Relaxed structures from a DFT study of an O vacancy near the interface of amorphous HfO2 on amorphous InGaZnO4

They can include metastable forms and reference structures, such as a clean host or a free molecule. Learned potentials proposed many of the starting structures, and made any amorphous part.

A reaction's end (Ga20H2Hf40In20O159Zn20, charge +2), relaxed in r2SCAN:
261
Lattice="11 0 0 0 11 0 0 0 26.3517" pbc="T T T"
O 7.81 1.039 0.049
O 6 8.412 0.111
In 1.736 9.422 0.217
O 5.194 0.057 0.421
O 3.415 8.252 0.633
Ga 0.846 4.447 0.677
In 9.409 2.216 0.834
O 4.566 4.92 0.768
Zn 5.166 1.977 0.948
O 10.395 5.704 0.991
O 0.294 8.047 1.182
Zn 7.047 7.688 1.626
O 7.61 9.768 1.552
O 7.213 5.614 1.69
In 3.773 6.518 1.831
In 4.788 9.595 1.815
O 0.709 10.416 1.845
In 1.878 1.173 1.858
O 1.917 5.567 1.856
In 9.69 9.616 1.895
O 0.906 3.045 2.026
Zn 7.208 0.608 2.07
O 3.675 2.25 2.235
O 6.567 2.518 2.223
Zn 5.843 4.289 2.24
Ga 8.965 5.575 2.407
O 8.832 7.541 2.422
Ga 0.634 6.795 2.5
O 9.251 3.706 2.589
O 9.145 0.968 2.692
O 5.251 7.723 2.724
O 3.149 10.554 2.744
Zn 2.892 3.922 2.785
O 5.821 10.886 3.369
O 1.816 7.851 3.503
Zn 8 2.616 3.639
O 4.612 5.043 3.596
Ga 1.522 9.858 3.564
Zn 4.222 1.014 3.724
O 10.495 5.945 3.707
In 0.083 3.84 3.843
O 10.309 9.398 3.973
O 1.164 0.777 4.122
O 1.999 4.282 4.485
O 7.84 5.785 4.469
In 5.852 6.734 4.465
In 9.087 7.658 4.59
In 10.105 0.465 4.667
O 7.09 8.436 4.911
Ga 6.693 10.204 4.855
O 10.167 2.653 5.249
O 6.919 2.996 5.163
Ga 2.212 7.806 5.332
O 2.276 9.634 5.287
O 8.105 0.338 5.393
O 3.753 2.022 5.386
O 3.817 6.89 5.432
In 3.759 4.346 5.561
Ga 7.375 4.611 5.844
In 2.041 0.613 6.126
Zn 5.528 1.88 6.088
O 5.566 10.85 6.148
O 5.744 5.452 6.258
H 3.976 6.958 6.385
O 9.662 7.566 6.588
O 10.991 10.734 6.552
O 1.499 7.351 6.94
Ga 10.612 3.073 6.993
Zn 0.137 8.816 6.958
Ga 7.888 0.88 7.163
H 4.999 8.303 7.179
O 8.304 4.789 7.428
O 10.989 4.802 7.43
Ga 4.809 9.878 7.508
O 1.027 1.957 7.585
O 3.272 4.534 7.552
O 6.509 2 7.74
Ga 9.623 6.106 7.677
Zn 5.82 6.722 7.721
O 3.137 10.647 7.731
O 9.234 2.112 7.824
Zn 1.702 5.627 7.904
O 8.564 10.516 8.184
In 10.483 0.394 8.544
O 7.372 7.138 8.735
O 0.583 9.45 8.881
In 7.767 3.378 8.969
O 5.796 10.309 8.983
Zn 2.03 2.288 9.156
O 4.585 6.409 9.19
Ga 4.171 4.515 9.269
In 7.578 9.108 9.294
Ga 2.36 9.968 9.28
Zn 5.494 1.272 9.411
O 10.268 6.662 9.373
O 3.942 2.642 9.502
O 6.095 4.415 10.008
O 2.41 5.396 10.039
O 3.636 8.849 9.962
Ga 10.886 8.299 10.179
O 2.077 0.452 10.258
O 7.14 1.89 10.33
O 10.1 0.937 10.485
Ga 3.17 7.098 10.531
O 9.035 3.925 10.58
In 6.347 6.515 10.594
O 9.266 9.014 10.68
Ga 9.634 5.648 10.8
O 1.35 2.751 10.927
O 1.421 7.877 11.11
O 6.467 8.689 11.084
Ga 4.907 9.753 11.104
O 4.987 0.58 11.234
In 8.308 0.579 11.393
In 3.375 1.814 11.54
Zn 0.661 0.572 11.624
Ga 1.714 4.404 11.604
Zn 6.727 3.263 11.736
O 8.194 6.383 11.66
O 4.535 6.69 11.844
O 0.021 5.189 11.908
O 3.512 3.906 12.068
In 9.864 3.175 12.433
In 8.603 8.4 12.622
O 0.278 9.905 12.593
O 4.218 9.347 12.784
O 7.936 2.12 12.908
Ga 4.448 5.196 12.889
Ga 1.079 8.29 12.998
O 6.176 4.493 13.135
O 8.051 10.452 13.069
O 10.79 1.529 13.226
O 2.642 0.974 13.296
O 10.413 7.436 13.37
O 2.034 6.656 13.473
Zn 5.533 8.233 13.513
O 1.229 3.888 13.572
Zn 7.776 5.733 13.691
O 7.212 7.567 13.867
O 9.417 4.553 13.98
Zn 10.296 10.688 13.995
Hf 0.248 5.671 14.128
Zn 3.285 10.29 14.148
Hf 1.457 2.106 14.456
Hf 7.45 0.947 14.651
O 4.266 5.493 14.712
O 1.856 8.825 14.758
O 5.68 2.242 15.067
Hf 2.998 7.098 15.289
O 4.709 8.193 15.335
Hf 5.684 4.219 15.39
O 9.002 10.873 15.426
O 0.691 0.303 15.538
O 7.364 5.173 15.649
O 8.463 2.345 15.737
O 6.101 10.816 15.73
O 2.912 2.614 15.82
O 0.131 2.803 15.922
O 1.668 5.601 15.862
O 10.217 6.004 15.899
O 3.367 10.709 16.049
Hf 9.195 4.263 16.191
Hf 4.524 1.252 16.501
Hf 10.04 1.171 16.596
Hf 1.304 9.714 16.712
Hf 5.826 9.041 16.779
O 7.509 8.056 16.944
O 10.793 8.257 17.143
O 2.39 7.832 17.152
O 5.396 4.307 17.33
Hf 1.771 3.376 17.439
Hf 0.592 6.402 17.448
O 10.879 4.341 17.654
O 5.073 7.408 17.918
O 10.456 10.603 17.863
O 5.842 1.475 18.021
O 8.31 4.651 17.964
Hf 6.751 6.126 18.145
Hf 9.038 8.77 18.146
O 3.463 2.297 18.236
O 9.336 2.019 18.308
O 2.25 10.256 18.343
O 5.088 9.928 18.533
O 1.025 1.966 18.593
O 2.104 5.15 18.567
O 7.949 10.418 18.593
Hf 3.529 8.494 18.992
Hf 5.204 3.229 19.111
O 8.113 7.199 19.206
Hf 9.813 3.839 19.312
O 10.598 6.113 19.341
Hf 9.623 0.47 19.642
Hf 2.525 0.868 19.63
Hf 6.289 0.268 19.732
O 5.856 5.302 19.709
O 1.659 7.777 19.716
O 9.974 8.844 20.01
O 6.829 2.515 20.126
O 4.531 1.305 20.343
Hf 1.397 5.764 20.389
O 0.45 0.186 20.617
O 8.633 4.834 20.576
O 4.249 7.614 20.646
O 2.938 9.954 20.625
O 4.108 3.881 20.725
O 0.429 4.031 20.729
O 9.633 2.255 20.778
Hf 9.278 6.764 20.905
O 8.087 0.185 20.952
Hf 0.783 9.124 21.055
O 2.23 2.009 21.336
O 5.953 9.952 21.443
Hf 4.689 5.736 21.533
Hf 7.524 3.539 21.694
O 0.186 7.02 21.799
Hf 0.346 2.237 21.852
O 7.875 7.853 21.877
O 2.565 5.932 22.025
Hf 4.081 2.387 22.235
Hf 4.137 9.319 22.206
O 6.515 5.228 22.299
Hf 7.85 9.811 22.417
O 2.073 8.679 22.635
O 10.041 9.546 22.596
O 4.002 0.317 22.808
O 6.13 2.411 22.806
O 8.983 5.712 22.898
O 5.059 7.456 23.051
O 4.191 4.322 23.169
O 8.655 2.934 23.265
O 0.572 0.834 23.456
O 0.333 3.415 23.513
Hf 7.273 6.728 23.533
Hf 1.569 6.942 23.476
O 8.506 0.109 24.033
O 7.197 8.734 24.148
O 3.147 2.218 24.205
Hf 9.665 4.435 24.33
Hf 10.386 10.428 24.37
O 6.134 0.225 24.467
Hf 7.228 1.986 24.534
O 3.932 9.416 24.471
O 0.127 6.029 24.662
Hf 4.153 0.428 24.819
O 3.04 6.38 24.85
O 0.618 8.658 24.924
Hf 1.134 2.123 24.987
O 5.829 5.898 24.953
Hf 4.016 4.251 25.125
Hf 4.628 7.622 25.082
O 8.51 6.374 25.294
O 5.4 2.704 25.506
O 8.144 3.616 25.614
Hf 7.248 10.031 25.783
O 10.753 0.866 25.937
O 2.193 3.762 25.934
Hf 10.202 7.307 25.922
O 9.294 9.253 25.945
O 10.679 3.413 25.96
O 2.39 0.474 26.105
Zn 7.092 5.133 26.191

A reaction's end (Ga20H2Hf40In20O159Zn20, charge +2), relaxed in r2SCAN:
261
Lattice="11 0 0 0 11 0 0 0 26.3517" pbc="T T T"
O 7.861 1.012 0.051
O 6.039 8.377 0.102
In 1.774 9.352 0.241
O 4.576 5.525 0.341
O 5.22 0.087 0.435
Ga 0.948 4.4 0.728
O 3.436 8.208 0.724
In 9.462 2.2 0.821
O 10.476 5.633 0.928
Zn 5.26 2.022 0.953
O 0.312 7.997 1.215
Zn 7.038 7.497 1.526
O 7.621 9.737 1.545
O 7.191 5.401 1.705
In 1.923 1.141 1.797
In 4.885 9.549 1.763
In 9.715 9.604 1.861
O 0.774 10.355 1.891
O 1.967 5.532 1.966
In 3.842 6.48 1.955
Zn 7.275 0.566 2.05
O 0.972 3.01 2.081
O 3.725 2.248 2.2
Ga 9.029 5.476 2.162
O 6.65 2.397 2.312
O 8.807 7.404 2.301
O 9.286 3.658 2.602
Ga 0.722 6.808 2.559
O 9.247 0.912 2.657
O 3.244 10.553 2.669
O 5.378 7.734 2.775
Zn 6.207 4.137 2.908
Zn 2.943 3.814 2.953
O 5.839 10.818 3.39
O 4.607 5.035 3.541
O 1.757 7.913 3.647
Ga 1.736 9.863 3.567
Zn 4.253 0.985 3.684
O 10.5 5.915 3.666
Zn 8.194 2.426 3.794
In 0.099 3.832 3.845
O 10.06 9.341 3.957
O 1.204 0.706 4.115
In 9.179 7.498 4.462
In 10.168 0.375 4.63
O 1.996 4.211 4.585
O 7.684 5.936 4.596
In 5.734 6.804 4.58
Ga 6.751 10.41 4.876
O 6.804 3.211 4.968
O 10.14 2.636 5.214
O 7.13 8.587 5.195
O 8.129 0.606 5.282
O 3.727 1.873 5.337
O 2.525 9.703 5.302
O 3.847 6.884 5.455
Ga 2.369 7.889 5.484
In 3.628 4.751 5.699
Ga 7.292 4.687 5.929
In 2.064 0.652 6.125
Zn 5.424 2.122 6.073
H 7.458 8.489 6.111
O 5.845 0.018 6.346
O 5.649 5.414 6.381
O 9.572 7.565 6.535
O 0.005 10.683 6.499
Zn 0.075 8.788 6.943
Ga 10.559 3.068 6.976
O 1.447 7.379 6.978
Ga 7.715 0.938 7.132
H 4.872 8.498 7.078
O 8.3 4.828 7.446
O 10.983 4.801 7.389
Ga 4.797 10.032 7.538
O 0.948 1.934 7.588
Ga 9.651 6.105 7.626
O 6.448 2.218 7.686
O 3.133 4.499 7.666
Zn 5.428 6.897 7.661
O 9.154 2.127 7.79
O 3.128 10.77 7.781
O 8.461 10.5 8.008
Zn 1.634 5.69 8.053
In 10.381 0.389 8.455
O 7.095 7.295 8.595
O 0.539 9.493 8.86
In 7.73 3.44 8.974
O 5.734 10.432 9.054
Zn 1.952 2.315 9.163
O 4.439 6.447 9.231
Ga 4.1 4.541 9.329
O 10.213 6.692 9.338
In 7.504 9.185 9.288
Ga 2.314 10.02 9.289
Zn 5.415 1.381 9.452
O 3.87 2.67 9.546
O 6.026 4.473 10.022
O 3.591 8.907 9.976
O 2.309 5.452 10.094
Ga 10.832 8.348 10.155
O 2.033 0.49 10.287
O 7.095 1.94 10.298
O 10.024 0.911 10.407
In 6.275 6.592 10.518
O 8.987 3.961 10.587
Ga 3.102 7.158 10.577
O 9.199 9.039 10.628
Ga 9.574 5.692 10.79
O 1.274 2.797 10.932
O 1.355 7.933 11.101
O 6.414 8.748 11.083
Ga 4.864 9.838 11.11
O 4.959 0.664 11.305
In 8.257 0.644 11.389
Zn 0.569 0.604 11.588
In 3.302 1.85 11.572
Ga 1.642 4.444 11.637
O 8.12 6.447 11.596
Zn 6.69 3.32 11.73
O 10.943 5.239 11.917
O 4.501 6.736 11.861
O 3.452 3.952 12.077
In 9.822 3.233 12.459
In 8.536 8.443 12.588
O 0.186 9.927 12.557
O 4.161 9.386 12.772
O 7.888 2.168 12.892
Ga 4.421 5.227 12.888
Ga 1.012 8.331 12.994
O 7.967 10.49 13.036
O 10.727 1.548 13.196
O 6.145 4.527 13.151
O 2.577 1.003 13.316
O 1.974 6.687 13.439
O 10.343 7.481 13.377
Zn 5.473 8.244 13.471
O 1.133 3.912 13.577
Zn 7.721 5.782 13.726
O 7.165 7.605 13.854
O 9.344 4.602 13.993
Zn 10.249 10.707 13.986
Hf 0.186 5.724 14.135
Zn 3.249 10.323 14.147
Hf 1.388 2.123 14.471
Hf 7.381 0.963 14.63
O 4.222 5.51 14.712
O 1.813 8.858 14.733
O 5.62 2.254 15.057
Hf 2.963 7.134 15.257
O 4.682 8.214 15.311
Hf 5.642 4.233 15.393
O 8.929 10.869 15.395
O 0.63 0.312 15.515
O 8.392 2.351 15.729
O 7.312 5.208 15.705
O 6.052 10.828 15.722
O 2.846 2.613 15.836
O 1.623 5.655 15.819
O 0.043 2.788 15.924
O 10.171 6.013 15.92
O 3.31 10.734 16.048
Hf 9.172 4.256 16.201
Hf 4.501 1.254 16.515
Hf 9.963 1.151 16.575
Hf 1.297 9.742 16.713
Hf 5.829 9.027 16.755
O 7.518 8.058 16.922
O 2.39 7.855 17.128
O 10.797 8.262 17.13
O 5.346 4.265 17.322
Hf 0.592 6.412 17.437
Hf 1.761 3.353 17.479
O 10.888 4.34 17.642
O 10.474 10.609 17.837
O 5.086 7.398 17.891
O 5.847 1.459 18.022
O 8.309 4.611 17.975
Hf 6.766 6.11 18.109
Hf 9.043 8.761 18.135
O 9.333 1.999 18.309
O 3.462 2.26 18.251
O 2.247 10.263 18.352
O 2.124 5.138 18.54
O 5.104 9.916 18.511
O 7.971 10.417 18.575
O 1.018 1.996 18.684
Hf 3.55 8.491 18.985
Hf 5.224 3.208 19.118
O 8.136 7.174 19.175
Hf 9.846 3.803 19.306
O 10.616 6.107 19.323
Hf 9.668 0.45 19.643
Hf 6.317 0.25 19.728
Hf 2.547 0.843 19.668
O 5.859 5.289 19.67
O 1.683 7.762 19.688
O 9.995 8.871 19.988
O 6.846 2.49 20.144
O 4.556 1.265 20.362
Hf 1.423 5.755 20.365
O 0.498 0.171 20.622
O 8.665 4.799 20.56
O 4.29 7.601 20.636
O 2.985 9.917 20.613
O 4.158 3.833 20.74
O 0.452 4.03 20.735
O 9.669 2.235 20.787
O 8.122 0.172 20.937
Hf 9.299 6.725 20.883
Hf 0.815 9.113 21.036
O 2.272 1.987 21.387
O 5.994 9.925 21.443
Hf 4.735 5.709 21.526
Hf 7.572 3.514 21.704
O 0.206 7.015 21.759
O 7.923 7.84 21.84
Hf 0.383 2.25 21.866
O 2.597 5.926 21.979
O 6.573 5.207 22.247
Hf 4.189 9.224 22.211
Hf 4.142 2.326 22.26
Hf 7.906 9.783 22.392
O 2.098 8.679 22.619
O 10.091 9.539 22.594
O 4.02 0.224 22.825
O 6.182 2.395 22.848
O 9.042 5.677 22.883
O 4.205 4.279 23.141
O 5.095 7.4 23.067
O 8.709 2.938 23.294
Hf 1.577 6.934 23.427
O 0.615 0.823 23.465
O 0.408 3.406 23.535
Hf 7.355 6.708 23.534
O 8.539 0.106 24.03
O 7.299 8.733 24.134
O 3.287 2.159 24.285
Hf 9.714 4.45 24.381
Hf 10.426 10.418 24.37
O 6.145 0.267 24.517
O 3.978 9.265 24.53
Hf 7.308 1.986 24.554
O 0.167 6.026 24.645
O 3.012 6.299 24.719
Hf 4.153 0.25 24.828
O 5.999 5.846 24.809
O 0.649 8.649 24.931
Hf 1.197 2.094 24.991
Hf 4.014 4.26 25.085
Hf 4.654 7.396 25.17
O 8.585 6.342 25.296
O 5.609 3.005 25.656
O 8.268 3.58 25.68
Hf 7.289 10.011 25.771
Hf 10.239 7.287 25.913
O 10.809 0.846 25.951
O 10.79 3.379 25.977
O 2.293 3.687 26.019
O 9.342 9.258 25.961
O 2.405 0.403 26.1
Zn 6.807 4.803 26.242

A reaction's end (Ga20H2Hf40In20O159Zn20, charge +2), relaxed in r2SCAN:
261
Lattice="11 0 0 0 11 0 0 0 26.3517" pbc="T T T"
O 7.832 1.015 0.041
O 6.032 8.394 0.087
In 1.776 9.389 0.228
O 5.219 0.039 0.422
O 3.447 8.198 0.625
Ga 0.891 4.42 0.707
O 4.629 4.902 0.731
In 9.426 2.202 0.818
Zn 5.162 1.965 0.958
O 10.419 5.662 0.956
O 0.351 7.992 1.195
O 7.639 9.747 1.543
Zn 7.075 7.661 1.609
O 7.258 5.59 1.673
In 3.823 6.465 1.845
In 4.806 9.556 1.791
O 0.719 10.377 1.829
In 1.881 1.137 1.862
O 1.953 5.534 1.898
In 9.716 9.583 1.878
Zn 7.204 0.584 2.04
O 0.946 3.028 2.054
O 6.582 2.505 2.213
Zn 5.882 4.285 2.24
O 3.687 2.193 2.251
Ga 9.024 5.561 2.343
O 8.864 7.522 2.401
O 9.286 3.695 2.579
Ga 0.723 6.798 2.557
O 9.149 0.959 2.674
O 5.315 7.705 2.69
O 3.145 10.483 2.719
Zn 2.956 3.844 2.896
O 5.831 10.841 3.355
Zn 8.039 2.57 3.592
O 4.608 5.068 3.551
O 1.881 7.846 3.57
Ga 1.529 9.81 3.586
Zn 4.195 0.903 3.736
O 10.518 5.936 3.692
In 0.112 3.843 3.844
O 10.344 9.37 3.96
O 1.149 0.742 4.079
O 2.025 4.261 4.549
O 7.829 5.789 4.48
In 5.86 6.773 4.489
In 10.104 0.449 4.63
In 9.117 7.63 4.572
Ga 6.731 10.184 4.822
O 7.134 8.429 4.935
O 10.207 2.647 5.243
O 7.032 2.895 5.175
O 2.314 9.667 5.328
O 8.124 0.316 5.359
O 3.704 1.833 5.373
Ga 2.453 7.838 5.399
O 4.03 6.976 5.536
In 3.695 4.79 5.628
Ga 7.431 4.546 5.789
Zn 5.454 2.021 6.029
In 1.993 0.674 6.093
O 5.758 5.233 6.246
O 5.64 10.844 6.152
O 10.97 10.735 6.52
O 9.691 7.575 6.573
O 1.548 7.366 6.929
Zn 0.204 8.817 6.884
Ga 10.598 3.08 6.992
Ga 7.81 0.925 7.09
H 4.442 8.299 7.095
O 8.277 4.832 7.419
O 10.982 4.808 7.43
O 0.965 1.946 7.624
O 3.199 4.509 7.609
Ga 9.635 6.112 7.647
Ga 4.724 10.278 7.558
O 6.422 2.022 7.716
Zn 5.849 6.347 7.748
O 9.17 2.141 7.779
O 3.017 10.768 7.795
Zn 1.68 5.676 7.927
H 4.402 8.341 7.869
O 8.465 10.567 8.153
In 10.406 0.389 8.489
O 7.258 7.173 8.692
In 7.742 3.395 8.938
O 0.542 9.467 8.862
O 5.731 10.354 9.026
Zn 1.98 2.284 9.183
O 4.536 6.434 9.178
Ga 4.098 4.532 9.309
In 7.531 9.126 9.253
Ga 2.286 9.981 9.338
O 10.223 6.668 9.364
Zn 5.463 1.369 9.47
O 3.89 2.659 9.552
O 6.063 4.461 9.957
O 3.604 8.872 9.958
O 2.375 5.424 10.083
Ga 10.835 8.312 10.149
O 2.061 0.459 10.33
O 7.122 1.937 10.323
O 10.062 0.939 10.439
O 8.959 3.947 10.605
In 6.3 6.566 10.592
Ga 3.125 7.126 10.553
O 9.216 9.03 10.64
Ga 9.585 5.665 10.799
O 1.304 2.773 10.95
O 1.379 7.924 11.092
O 6.434 8.728 11.059
Ga 4.877 9.79 11.111
O 4.973 0.615 11.269
In 8.282 0.611 11.381
Zn 0.596 0.591 11.617
In 3.341 1.831 11.581
Ga 1.677 4.424 11.633
O 8.152 6.424 11.647
Zn 6.768 3.333 11.724
O 4.504 6.713 11.843
O 10.973 5.207 11.907
O 3.479 3.925 12.093
In 9.855 3.205 12.448
In 8.578 8.439 12.603
O 0.206 9.912 12.578
O 4.186 9.362 12.783
O 7.928 2.147 12.9
Ga 4.433 5.216 12.889
Ga 1.038 8.312 12.991
O 7.984 10.477 13.044
O 6.168 4.532 13.125
O 10.764 1.539 13.221
O 2.624 0.991 13.332
O 2.001 6.676 13.449
O 10.374 7.457 13.371
Zn 5.518 8.275 13.524
O 1.177 3.905 13.58
Zn 7.755 5.776 13.713
O 7.197 7.609 13.865
O 9.382 4.581 13.989
Zn 10.282 10.7 14.009
Hf 0.213 5.701 14.136
Zn 3.266 10.303 14.161
Hf 1.424 2.12 14.471
Hf 7.415 0.962 14.634
O 4.25 5.514 14.711
O 1.829 8.846 14.743
O 5.652 2.258 15.055
Hf 2.977 7.122 15.271
O 4.689 8.218 15.335
Hf 5.666 4.234 15.391
O 8.962 10.876 15.407
O 0.66 0.31 15.533
O 8.428 2.353 15.732
O 7.341 5.197 15.67
O 6.072 10.826 15.72
O 2.881 2.627 15.829
O 1.645 5.636 15.84
O 0.089 2.798 15.929
O 10.194 6.014 15.912
O 3.335 10.727 16.059
Hf 9.183 4.264 16.198
Hf 4.512 1.262 16.503
Hf 9.997 1.166 16.588
Hf 1.295 9.729 16.72
Hf 5.827 9.045 16.781
O 7.51 8.061 16.941
O 2.386 7.847 17.14
O 10.792 8.261 17.143
O 5.374 4.292 17.323
Hf 0.593 6.41 17.45
Hf 1.763 3.369 17.462
O 10.881 4.346 17.649
O 5.077 7.409 17.908
O 10.458 10.608 17.852
O 5.841 1.471 18.016
O 8.307 4.639 17.968
Hf 6.759 6.125 18.134
Hf 9.039 8.767 18.149
O 3.461 2.285 18.24
O 9.332 2.017 18.307
O 2.241 10.258 18.353
O 5.091 9.927 18.53
O 1.019 1.98 18.633
O 2.11 5.149 18.556
O 7.955 10.42 18.588
Hf 3.535 8.492 18.993
Hf 5.212 3.222 19.111
O 8.123 7.189 19.198
Hf 9.829 3.83 19.313
O 10.607 6.108 19.339
Hf 9.64 0.467 19.643
Hf 2.534 0.861 19.643
Hf 6.303 0.266 19.734
O 5.86 5.297 19.694
O 1.666 7.77 19.708
O 9.983 8.848 20.005
O 6.839 2.504 20.126
O 4.541 1.297 20.343
Hf 1.411 5.761 20.389
O 0.464 0.179 20.621
O 8.643 4.821 20.567
O 4.261 7.605 20.637
O 2.956 9.947 20.625
O 4.119 3.872 20.723
O 0.44 4.03 20.732
O 9.646 2.251 20.779
Hf 9.294 6.745 20.903
O 8.107 0.179 20.951
Hf 0.791 9.116 21.06
O 2.245 2.003 21.347
O 5.974 9.943 21.437
Hf 4.709 5.727 21.529
Hf 7.547 3.522 21.698
O 0.203 7.01 21.792
Hf 0.361 2.232 21.858
O 7.895 7.839 21.866
O 2.585 5.922 22.019
Hf 4.101 2.378 22.237
Hf 4.157 9.309 22.207
O 6.537 5.214 22.286
Hf 7.876 9.795 22.411
O 2.092 8.669 22.63
O 10.074 9.528 22.592
O 4.023 0.305 22.811
O 6.152 2.394 22.804
O 9.007 5.688 22.89
O 5.079 7.448 23.042
O 4.216 4.308 23.163
O 8.678 2.921 23.27
O 0.592 0.821 23.454
O 0.357 3.403 23.518
Hf 7.304 6.71 23.529
Hf 1.594 6.93 23.475
O 8.539 0.087 24.029
O 7.245 8.713 24.137
O 3.169 2.207 24.205
Hf 9.691 4.423 24.341
Hf 10.419 10.408 24.372
O 6.163 0.195 24.458
Hf 7.25 1.961 24.533
O 3.958 9.399 24.473
O 0.152 6.014 24.646
Hf 4.182 0.416 24.823
O 3.062 6.352 24.837
O 5.865 5.888 24.93
O 0.653 8.636 24.931
Hf 1.158 2.105 24.991
Hf 4.035 4.224 25.122
Hf 4.648 7.598 25.078
O 8.546 6.347 25.286
O 5.414 2.662 25.5
O 8.17 3.588 25.623
Hf 7.28 10.005 25.774
O 10.773 0.847 25.933
O 2.224 3.739 25.946
Hf 10.242 7.279 25.928
O 9.33 9.225 25.946
O 10.718 3.392 25.967
O 2.413 0.452 26.101
Zn 7.102 5.108 26.179
